Relaxed point defects in Mg4ZnSe5 (R3m)

Each is one defect in a periodic cell, named by the atoms that it adds and removes. Nearby atoms may have rearranged, and its site needn't be the most stable one. Unless it was free, the lattice is the bulk crystal's, which may come from another functional.

Cu in place of one Zn atom (CuMg28Se35Zn6, atomic moments summing to 0.8 μB), relaxed in r2SCAN+rVV10:
70
Lattice="-8.2926 -7.1816 0 2.0732 -10.7724 0 0 -2.3939 16.9885" pbc="T T T"
Mg -6.221 -10.773 0.005
Mg -2.083 -10.776 0.008
Mg 2.072 -10.77 -0.001
Mg -0.003 -7.177 0.001
Mg -2.067 -3.592 0.004
Se -6.219 -15.558 0.876
Se -4.155 -11.974 0.916
Se 0 -11.969 0.886
Se -6.218 -8.377 0.886
Se -2.076 -8.38 0.887
Se -4.146 -4.786 0.881
Se 0.005 -4.79 0.909
Mg -6.219 -15.574 3.438
Mg -4.149 -4.783 3.447
Mg -4.169 -11.998 3.493
Mg 0.007 -11.973 3.451
Mg -6.22 -8.379 3.452
Mg -2.085 -8.385 3.453
Mg 0.008 -4.809 3.485
Se -4.143 -16.758 4.312
Se -2.064 -13.167 4.322
Se -4.156 -9.588 4.328
Se -0.003 -9.579 4.308
Se -2.086 -5.991 4.316
Se 0.006 -2.4 4.324
Se -6.235 -13.228 4.376
Zn -4.153 -16.723 6.761
Cu -6.209 -13.172 6.805
Zn -2.045 -13.165 6.772
Zn -4.162 -9.6 6.781
Zn 0.015 -9.554 6.753
Zn -2.098 -5.984 6.764
Zn 0.034 -2.409 6.778
Se -6.21 -17.947 7.522
Se -4.136 -14.318 7.485
Se -2.057 -10.757 7.523
Se -4.169 -7.189 7.523
Se 0.003 -7.133 7.462
Se -2.054 -3.589 7.528
Se -6.218 -10.811 7.572
Mg -6.218 -17.951 10.094
Mg -4.142 -14.346 10.062
Mg -6.218 -10.761 10.119
Mg -2.069 -10.768 10.092
Mg -4.146 -7.181 10.095
Mg 0.015 -7.159 10.056
Mg -2.074 -3.59 10.097
Se -2.078 -15.557 10.968
Se -6.213 -15.55 10.957
Se -4.138 -11.965 10.976
Se 0.003 -11.968 10.977
Se -6.217 -8.367 10.985
Se -2.054 -8.367 10.956
Se 0 -4.785 10.981
Mg -6.219 -15.558 13.526
Mg -2.075 -15.561 13.535
Mg -4.146 -11.972 13.537
Mg -0.003 -11.97 13.542
Mg -6.22 -8.379 13.543
Mg -2.067 -8.377 13.526
Mg 0.001 -4.789 13.542
Se -4.147 -16.756 14.422
Se -6.217 -13.17 14.428
Se -2.075 -13.171 14.43
Se -4.139 -9.576 14.417
Se 0.003 -9.574 14.423
Se -2.072 -5.988 14.425
Se 0 -2.395 14.425
Mg -4.147 -16.751 16.986
Mg -4.147 -9.573 16.983

Cu in place of one Zn atom (CuMg64Se80Zn15, charge -1), relaxed in r2SCAN+rVV10:
160
Lattice="-16.5852 0 0 -8.2926 -14.3632 0 -8.2926 4.7877 16.9885" pbc="T T T"
Mg -20.731 -14.359 0.008
Mg -12.44 -14.36 0.007
Mg -22.801 -10.773 0.007
Mg -18.652 -10.769 0.019
Mg -14.519 -10.768 0.019
Mg -10.37 -10.774 0.007
Mg -20.728 -7.183 0.011
Mg -16.585 -7.188 0.018
Mg -12.442 -7.183 0.01
Mg -8.293 -7.183 0.01
Mg -18.656 -3.593 0.007
Mg -14.514 -3.592 0.007
Mg -10.366 -3.589 0.01
Mg -6.219 -3.59 0.01
Mg -8.293 0.004 0.011
Mg 0 0 0.002
Se -20.731 -11.968 0.896
Se -16.585 -11.975 0.898
Se -12.441 -11.969 0.896
Se -8.293 -11.969 0.891
Se -18.662 -8.375 0.897
Se -14.507 -8.375 0.896
Se -10.365 -8.378 0.892
Se -6.22 -8.378 0.893
Se -16.585 -4.788 0.897
Se -12.438 -4.786 0.893
Se -8.292 -4.787 0.895
Se -4.147 -4.786 0.893
Se -14.512 -1.196 0.892
Se -10.366 -1.197 0.893
Se -6.219 -1.198 0.893
Se -2.073 -1.196 0.892
Mg -24.878 -11.968 3.462
Mg -20.718 -11.961 3.47
Mg -12.454 -11.962 3.47
Mg -16.586 -11.917 3.486
Mg -22.794 -8.382 3.466
Mg -18.613 -8.404 3.484
Mg -14.556 -8.404 3.484
Mg -10.374 -8.383 3.464
Mg -20.723 -4.793 3.465
Mg -16.585 -4.8 3.471
Mg -12.446 -4.793 3.466
Mg -8.292 -4.788 3.466
Mg -18.659 -1.196 3.462
Mg -14.511 -1.195 3.463
Mg -10.364 -1.186 3.465
Mg -6.221 -1.187 3.465
Se -24.876 -9.572 4.319
Se -20.727 -9.57 4.322
Se -12.441 -9.57 4.32
Se -22.804 -5.984 4.323
Se -18.66 -5.989 4.321
Se -14.508 -5.989 4.32
Se -10.364 -5.985 4.321
Se -20.734 -2.394 4.319
Se -16.585 -2.393 4.319
Se -12.436 -2.394 4.318
Se -8.293 -2.394 4.322
Se -18.662 1.2 4.317
Se -14.51 1.201 4.319
Se -10.36 1.198 4.32
Se -6.226 1.197 4.321
Se -16.584 -9.575 4.364
Zn -24.87 -9.571 6.773
Zn -20.682 -9.609 6.785
Cu -16.566 -9.563 6.817
Zn -12.476 -9.606 6.782
Zn -22.778 -5.991 6.777
Zn -18.606 -6.001 6.783
Zn -14.56 -5.998 6.782
Zn -10.388 -5.993 6.776
Zn -20.722 -2.378 6.774
Zn -16.587 -2.382 6.773
Zn -12.45 -2.379 6.772
Zn -8.293 -2.367 6.776
Zn -18.665 1.212 6.771
Zn -14.512 1.212 6.774
Zn -10.376 1.253 6.783
Zn -6.212 1.251 6.783
Se -26.941 -10.765 7.525
Se -22.807 -10.767 7.527
Se -18.635 -10.761 7.511
Se -14.522 -10.763 7.513
Se -24.876 -7.173 7.522
Se -20.717 -7.188 7.521
Se -16.581 -7.199 7.513
Se -12.45 -7.187 7.52
Se -22.802 -3.586 7.521
Se -18.658 -3.582 7.525
Se -14.514 -3.58 7.525
Se -10.37 -3.587 7.521
Se -20.727 0.004 7.527
Se -16.589 0.011 7.527
Se -12.446 0.004 7.526
Se -8.293 0.014 7.521
Mg -18.658 -10.773 10.044
Mg -14.513 -10.773 10.046
Mg -16.586 -7.185 10.047
Mg -26.955 -10.775 10.09
Mg -22.801 -10.774 10.091
Mg -24.878 -7.183 10.09
Mg -20.723 -7.186 10.083
Mg -12.448 -7.187 10.082
Mg -22.804 -3.59 10.09
Mg -18.654 -3.593 10.089
Mg -14.519 -3.594 10.09
Mg -10.37 -3.591 10.089
Mg -20.731 0.005 10.091
Mg -16.586 0.001 10.095
Mg -12.442 0.005 10.091
Mg -8.294 0.008 10.083
Se -26.952 -8.378 10.979
Se -22.804 -8.377 10.979
Se -18.655 -8.382 10.973
Se -14.516 -8.382 10.973
Se -24.879 -4.787 10.981
Se -20.732 -4.788 10.979
Se -16.586 -4.791 10.985
Se -12.441 -4.79 10.979
Se -22.806 -1.196 10.979
Se -18.659 -1.197 10.982
Se -14.514 -1.198 10.983
Se -10.367 -1.197 10.979
Se -20.732 2.395 10.984
Se -16.585 2.395 10.983
Se -12.438 2.395 10.984
Se -8.293 2.398 10.972
Mg -26.951 -8.378 13.542
Mg -22.805 -8.377 13.542
Mg -18.658 -8.38 13.526
Mg -14.514 -8.38 13.526
Mg -24.878 -4.788 13.547
Mg -20.733 -4.789 13.542
Mg -16.586 -4.79 13.54
Mg -12.439 -4.789 13.542
Mg -22.806 -1.197 13.542
Mg -18.658 -1.197 13.544
Mg -14.513 -1.198 13.544
Mg -10.366 -1.198 13.542
Mg -20.732 2.394 13.54
Mg -16.585 2.394 13.544
Mg -12.439 2.394 13.539
Mg -8.293 2.395 13.526
Se -29.025 -9.574 14.432
Se -24.878 -9.576 14.432
Se -20.731 -9.575 14.431
Se -16.586 -9.576 14.428
Se -26.951 -5.985 14.437
Se -22.805 -5.984 14.437
Se -18.66 -5.987 14.431
Se -14.512 -5.987 14.432
Se -24.878 -2.393 14.436
Se -20.731 -2.393 14.432
Se -16.585 -2.394 14.435
Se -12.44 -2.394 14.433
Se -22.806 1.198 14.431
Se -18.658 1.197 14.434
Se -14.513 1.196 14.434
Se -10.364 1.197 14.431
